Relaxed point defects in Ge3F8 (P21/c)

Each is one defect in a periodic cell, named by the atoms that it adds and removes. Nearby atoms may have rearranged, and its site needn't be the most stable one. Unless it was free, the lattice is the bulk crystal's, which may come from another functional.

Cr in place of one Ge atom (CrF64Ge23, atomic moments summing to 1.9 μB), relaxed in HSE06:
88
Lattice="0 -10.077 0 9.7193 -5.0385 -0.0039 0.1651 0 11.6969" pbc="T T T"
Cr 0.001 -10.074 -0.001
Ge 4.864 -10.071 -0.002
Ge 0 -5.036 0
F 1.431 -9.119 0.431
F 6.307 -9.12 0.432
F 1.448 -4.09 0.436
F 6.302 -4.091 0.431
F 5.668 -11.604 0.657
F 0.799 -6.568 0.664
F 5.664 -6.571 0.661
F 0.833 -1.545 0.675
F 4.148 -9.789 1.632
F 9.005 -9.791 1.63
F 4.143 -4.762 1.633
F 9.014 -4.767 1.629
Ge 2.25 -2.078 1.939
Ge 7.125 -12.148 1.971
Ge 2.264 -7.098 1.977
Ge 7.118 -7.108 1.979
F 1.701 -10.493 2.899
F 6.555 -10.493 2.898
F 0.821 -7.983 2.934
F 5.681 -7.974 2.945
F 1.689 -5.453 2.905
F 6.546 -5.455 2.899
F 0.815 -2.934 2.949
F 5.676 -2.932 2.935
Ge 0.262 -9.642 3.872
Ge 5.11 -9.638 3.875
Ge 0.246 -4.578 3.878
Ge 5.101 -4.58 3.87
F 8.087 -12.314 4.203
F 3.228 -7.269 4.209
F 8.082 -7.273 4.209
F 3.24 -2.235 4.229
F 1.714 -9.086 5.181
F 6.566 -9.087 5.183
F 1.707 -4.046 5.188
F 6.563 -4.047 5.169
F 5.931 -11.636 5.394
F 1.071 -6.606 5.415
F 5.927 -6.604 5.417
F 1.075 -1.561 5.421
Ge 7.37 -12.595 5.839
Ge 2.516 -7.555 5.846
Ge 7.37 -7.557 5.847
Ge 2.516 -2.517 5.853
F 8.812 -13.55 6.272
F 3.959 -8.508 6.275
F 8.815 -8.506 6.277
F 3.956 -3.475 6.294
F 3.325 -11.066 6.522
F 8.179 -11.066 6.503
F 3.32 -6.025 6.51
F 8.172 -6.026 6.511
F 6.644 -12.876 7.461
F 1.804 -7.841 7.483
F 6.658 -7.843 7.484
F 1.801 -2.799 7.488
Ge 4.786 -10.534 7.823
Ge 9.641 -10.534 7.814
Ge 4.777 -5.476 7.819
Ge 9.624 -5.469 7.82
F 9.07 -12.176 8.743
F 4.205 -7.139 8.748
F 4.211 -12.181 8.757
F 3.34 -9.66 8.792
F 8.198 -9.657 8.786
F 9.065 -7.127 8.759
F 3.331 -4.62 8.795
F 8.186 -4.616 8.793
Ge 2.768 -8.007 9.713
Ge 7.622 -8.013 9.714
Ge 2.761 -2.966 9.722
Ge 7.636 -13.032 9.755
F 5.745 -10.35 10.059
F 0.873 -10.341 10.062
F 0.881 -5.32 10.062
F 5.737 -5.325 10.059
F 9.054 -13.565 11.016
F 4.223 -8.542 11.031
F 9.085 -8.543 11.029
F 4.218 -3.509 11.035
F 3.584 -11.022 11.259
F 8.438 -11.022 11.256
F 3.579 -5.993 11.262
F 8.457 -5.99 11.258
Ge 5.023 -5.042 11.693

Cr in place of one Ge atom (CrF64Ge23, charge -1, atomic moments summing to 2.7 μB), loosely relaxed in HSE06:
88
Lattice="0 -10.077 0 9.7193 -5.0385 -0.0039 0.1651 0 11.6969" pbc="T T T"
Cr 0.001 -10.075 0
Ge 0.001 -5.037 -0.001
Ge 4.85 -5.048 0.01
F 6.317 -9.1 0.379
F 6.297 -4.086 0.402
F 1.49 -9 0.517
F 1.46 -4.123 0.467
F 0.76 -6.609 0.594
F 0.918 -1.566 0.594
F 5.69 -11.578 0.669
F 5.668 -6.558 0.694
F 8.994 -9.84 1.626
F 4.172 -9.742 1.621
F 4.162 -4.719 1.647
Ge 2.179 -7.403 1.773
F 9.005 -4.922 1.753
Ge 2.252 -2.144 1.886
Ge 7.139 -12.094 2.023
Ge 7.154 -7.061 2.033
F 5.676 -12.979 2.932
F 1.683 -10.552 2.873
F 6.557 -10.45 2.907
F 0.743 -8.062 2.895
F 1.678 -5.547 2.867
F 6.545 -5.417 2.907
F 0.839 -2.994 2.906
F 5.693 -7.943 2.958
Ge 0.169 -9.755 3.761
Ge 5.107 -9.57 3.913
Ge 0.332 -4.702 3.852
Ge 5.072 -4.552 3.86
F 8.061 -12.259 4.205
F 3.251 -7.367 4.211
F 8.08 -7.228 4.205
F 3.293 -2.265 4.235
F 1.676 -9.129 5.193
F 6.558 -9.016 5.195
F 1.778 -4.101 5.165
F 6.55 -3.998 5.153
F 5.904 -11.591 5.387
F 1.085 -6.633 5.402
F 5.934 -6.538 5.398
F 1.101 -1.631 5.403
Ge 7.342 -12.552 5.849
Ge 2.501 -7.632 5.821
Ge 2.544 -2.559 5.842
Ge 7.386 -7.479 5.872
F 8.785 -13.481 6.289
F 3.954 -8.573 6.295
F 8.802 -8.479 6.291
F 3.983 -3.52 6.305
F 3.336 -11.114 6.539
F 8.108 -11.011 6.527
F 3.33 -6.095 6.497
F 8.211 -5.982 6.499
F 6.593 -12.846 7.457
F 1.808 -7.883 7.487
F 6.636 -7.744 7.481
F 1.826 -2.853 7.487
Ge 4.814 -10.561 7.832
Ge 9.553 -10.409 7.839
Ge 4.78 -5.542 7.78
Ge 9.719 -5.357 7.932
F 4.194 -7.169 8.734
F 9.048 -12.118 8.786
F 3.341 -9.696 8.785
F 8.207 -9.565 8.824
F 9.143 -7.05 8.797
F 3.329 -4.662 8.785
F 8.204 -4.559 8.819
F 4.209 -2.134 8.76
Ge 2.733 -8.052 9.659
Ge 2.747 -3.019 9.67
Ge 7.635 -12.968 9.806
F 0.88 -10.191 9.939
Ge 7.707 -7.709 9.919
F 5.724 -10.394 10.045
F 5.715 -5.371 10.071
F 0.893 -5.272 10.066
F 4.218 -8.555 10.998
F 4.196 -3.535 11.023
F 8.967 -13.546 11.098
F 9.127 -8.503 11.097
F 8.426 -10.989 11.225
F 8.396 -6.112 11.175
F 3.589 -11.027 11.29
F 3.569 -6.013 11.312
Ge 5.036 -10.065 11.682

Cr in place of one Ge atom (CrF64Ge23, charge -2, atomic moments summing to 3.6 μB), loosely relaxed in HSE06:
88
Lattice="0 -10.077 0 9.7193 -5.0385 -0.0039 0.1651 0 11.6969" pbc="T T T"
Ge 9.703 -10.084 0.012
Ge 4.846 -5.061 0.005
F 6.35 -9.183 0.399
F 1.506 -8.985 0.498
F 1.45 -4.137 0.472
F 6.366 -3.97 0.516
F 0.729 -6.615 0.635
F 0.911 -1.561 0.603
F 5.595 -11.632 0.655
F 5.813 -6.668 0.698
F 8.982 -9.821 1.635
F 4.16 -9.736 1.602
F 9.01 -4.877 1.737
Ge 2.185 -7.361 1.8
Ge 7.045 -12.321 1.882
F 4.146 -4.89 1.877
Ge 2.243 -2.123 1.906
Ge 7.182 -7.131 2.003
F 6.534 -10.564 2.886
F 1.679 -10.531 2.867
F 0.751 -8.043 2.9
F 1.639 -5.537 2.867
F 6.539 -5.498 2.923
F 0.828 -2.977 2.895
F 5.622 -2.989 2.927
F 5.756 -8.029 2.965
Ge 0.177 -9.719 3.79
Ge 4.984 -4.694 3.782
Ge 5.187 -9.682 3.914
Ge 0.3 -4.693 3.866
F 8.089 -12.323 4.218
F 3.249 -7.301 4.2
F 3.271 -2.224 4.209
F 8.142 -7.26 4.268
F 1.765 -4.06 5.129
F 1.683 -9.066 5.167
F 6.622 -9.078 5.205
F 6.556 -4.039 5.194
F 1.079 -1.584 5.348
F 5.924 -11.619 5.388
F 1.075 -6.578 5.369
F 5.954 -6.614 5.419
Ge 7.347 -12.618 5.839
Ge 2.511 -7.559 5.824
Ge 2.521 -2.512 5.82
Ge 7.408 -7.521 5.899
F 8.809 -13.518 6.316
F 3.948 -8.533 6.284
F 8.829 -8.522 6.343
F 3.956 -3.448 6.303
F 3.285 -11.05 6.514
F 8.126 -11.058 6.524
F 3.327 -6.047 6.485
F 8.222 -6.027 6.553
F 1.763 -2.809 7.429
F 6.615 -12.869 7.474
F 1.785 -7.825 7.458
F 6.656 -7.808 7.507
Ge 4.756 -10.467 7.82
Ge 9.547 -10.422 7.815
Ge 4.833 -5.409 7.855
Ge 9.77 -5.371 7.948
F 4.159 -12.134 8.741
F 4.232 -7.087 8.747
F 9.039 -12.121 8.78
F 3.373 -9.594 8.79
F 8.21 -9.577 8.835
F 9.157 -7.07 8.813
F 3.325 -4.585 8.784
F 8.243 -4.566 8.807
Ge 2.726 -2.929 9.714
Ge 7.63 -12.996 9.769
Ge 2.81 -7.855 9.794
F 0.887 -10.215 9.927
Ge 7.712 -7.723 9.899
F 5.743 -5.237 9.88
F 5.731 -10.409 10.049
F 0.874 -5.302 10.087
F 4.306 -8.513 10.996
F 4.061 -3.415 11.012
F 8.997 -13.536 11.055
F 9.117 -8.51 11.099
F 8.409 -10.999 11.244
F 3.545 -10.948 11.248
F 3.462 -6.167 11.203
F 8.404 -6.094 11.166
Cr 0.176 -10.061 11.688
Ge 5.033 -10.07 11.676

Cr in place of one Ge atom (CrF64Ge23, charge -3, atomic moments summing to 2.7 μB), loosely relaxed in HSE06:
88
Lattice="0 -10.077 0 9.7193 -5.0385 -0.0039 0.1651 0 11.6969" pbc="T T T"
Ge 9.673 -10.093 0.027
Ge 4.855 -5.087 0.027
F 6.371 -9.199 0.405
F 1.494 -8.984 0.481
F 1.444 -4.171 0.464
F 6.451 -3.892 0.625
F 0.884 -1.561 0.598
F 5.554 -11.618 0.705
F 0.614 -6.63 0.717
F 5.89 -6.734 0.82
F 8.961 -9.763 1.641
F 4.169 -9.681 1.605
F 8.983 -4.853 1.707
Ge 7.049 -12.458 1.769
Ge 2.158 -7.331 1.829
Ge 2.23 -2.112 1.896
F 4.164 -4.919 1.956
Ge 7.218 -7.188 2.082
F 1.668 -10.524 2.843
F 0.725 -8.053 2.901
F 1.609 -5.524 2.853
F 0.82 -2.965 2.879
F 5.662 -3.026 2.948
F 6.571 -10.485 2.97
F 6.583 -5.521 2.98
F 5.76 -8.015 3.052
Ge 0.182 -9.718 3.819
Ge 5 -4.729 3.806
Ge 5.216 -9.715 3.946
Ge 0.261 -4.698 3.865
F 3.251 -2.232 4.143
F 8.132 -12.342 4.235
F 3.19 -7.29 4.153
F 8.173 -7.318 4.328
F 1.668 -9.074 5.098
F 1.733 -4.047 5.095
F 6.617 -4.074 5.236
F 6.617 -9.094 5.305
F 0.985 -6.59 5.275
F 1.075 -1.569 5.297
F 5.957 -11.668 5.414
F 5.972 -6.633 5.441
Ge 7.399 -12.644 5.843
Ge 2.451 -7.525 5.79
Ge 2.52 -2.501 5.769
Ge 7.417 -7.534 5.951
F 3.95 -3.438 6.228
F 8.865 -13.535 6.316
F 3.897 -8.486 6.253
F 3.306 -11.044 6.418
F 8.837 -8.548 6.405
F 3.173 -6.016 6.424
F 8.15 -11.071 6.534
F 8.251 -6.05 6.568
F 1.67 -7.859 7.366
F 1.761 -2.785 7.37
F 6.683 -12.902 7.495
F 6.655 -7.785 7.56
Ge 4.749 -10.437 7.791
Ge 9.555 -10.395 7.82
Ge 4.909 -5.381 7.887
Ge 0.178 -0.37 7.99
F 4.223 -12.157 8.676
F 3.349 -9.707 8.701
F 9.052 -12.107 8.771
F 8.203 -9.585 8.84
F 9.17 -7.085 8.837
F 4.18 -6.999 8.828
F 3.379 -4.525 8.849
F 8.376 -4.538 8.767
F 5.94 -5.14 9.494
Ge 7.632 -13.023 9.685
Ge 2.786 -2.865 9.715
F 0.906 -10.256 9.923
Ge 2.745 -7.742 9.913
Ge 7.709 -7.705 9.921
F 5.729 -10.442 10.068
F 0.833 -5.336 10.102
F 9.006 -13.539 11.029
F 4.351 -8.491 10.964
F 4.054 -3.276 11.027
F 9.117 -8.505 11.098
F 8.385 -6.077 11.147
F 3.098 -6.376 11.191
F 8.371 -10.989 11.259
F 3.52 -10.879 11.262
Cr 0.168 -10.054 11.681
Ge 5.034 -10.046 11.68

Cr in place of one Ge atom (CrF64Ge23, charge -4, atomic moments summing to 1.9 μB), loosely relaxed in HSE06:
88
Lattice="0 -10.077 0 9.7193 -5.0385 -0.0039 0.1651 0 11.6969" pbc="T T T"
Cr 0.021 -10.071 0.021
F 6.375 -4.221 0.41
F 1.559 -4.078 0.444
F 1.572 -9.09 0.605
F 6.87 -8.768 0.556
F 0.94 -6.684 0.585
F 5.578 -6.629 0.687
F 0.873 -1.561 0.676
F 5.582 -11.905 0.803
F 4.179 -4.689 1.601
F 9.066 -9.873 1.723
Ge 2.247 -7.508 1.718
Ge 7.17 -7.399 1.788
F 8.985 -4.823 1.787
Ge 6.982 -12.237 2.004
Ge 2.233 -2.106 2.031
F 3.871 -9.89 2.247
F 6.419 -10.569 2.852
F 5.702 -8.083 2.855
F 0.757 -8.037 2.856
F 1.727 -5.487 2.895
F 0.811 -3.003 2.922
F 1.468 -10.595 2.959
F 6.567 -5.356 2.997
F 5.607 -2.962 3.09
Ge 9.679 -14.703 3.682
Ge 4.909 -9.679 3.82
Ge 0.313 -4.774 3.839
Ge 5.162 -4.716 3.963
F 3.308 -7.328 4.177
F 3.183 -2.204 4.204
F 8.101 -12.322 4.315
F 8.203 -7.255 4.273
F 1.698 -9.06 5.148
F 1.73 -4.038 5.192
F 6.703 -9.077 5.25
F 1.082 -6.582 5.276
F 6.574 -4.043 5.29
F 5.911 -11.642 5.432
F 5.99 -6.609 5.377
F 1.035 -1.574 5.429
Ge 2.5 -7.568 5.76
Ge 7.349 -12.554 5.941
Ge 7.441 -7.572 5.871
Ge 2.487 -2.495 5.862
F 3.935 -8.466 6.324
F 3.952 -3.448 6.265
F 8.795 -13.514 6.399
F 8.896 -8.471 6.393
F 3.285 -6.009 6.421
F 3.302 -11.052 6.458
F 8.212 -5.996 6.505
F 8.136 -11.048 6.587
F 1.719 -7.769 7.384
F 6.575 -12.839 7.526
F 6.684 -7.759 7.5
F 1.808 -2.792 7.495
Ge 4.849 -10.406 7.818
Ge 4.735 -5.42 7.776
Ge 9.621 -5.286 7.804
Ge 9.708 -10.413 7.968
F 4.208 -12.09 8.708
F 3.28 -9.607 8.679
F 4.1 -7.089 8.665
F 3.399 -4.58 8.734
F 9.22 -7.049 8.753
F 8.198 -4.682 8.782
F 9.059 -12.089 8.885
F 8.305 -9.572 8.867
Ge 2.62 -7.957 9.574
F 5.684 -10.244 9.755
Ge 7.811 -7.658 9.875
F 0.987 -5.243 9.869
Ge 2.835 -2.688 9.882
Ge 7.616 -12.728 10.045
F 0.958 -10.225 10.035
F 5.72 -5.447 10.069
F 3.943 -8.42 10.849
F 3.47 -11.208 11.049
F 9.284 -8.35 10.963
F 4.337 -3.509 10.964
F 9.051 -13.511 11.133
F 8.002 -11.23 11.142
F 8.399 -6.052 11.193
F 3.537 -5.932 11.273
Ge 5.016 -10.044 11.608
Ge 5.033 -5.075 11.691
Ge 0.247 -4.998 11.678
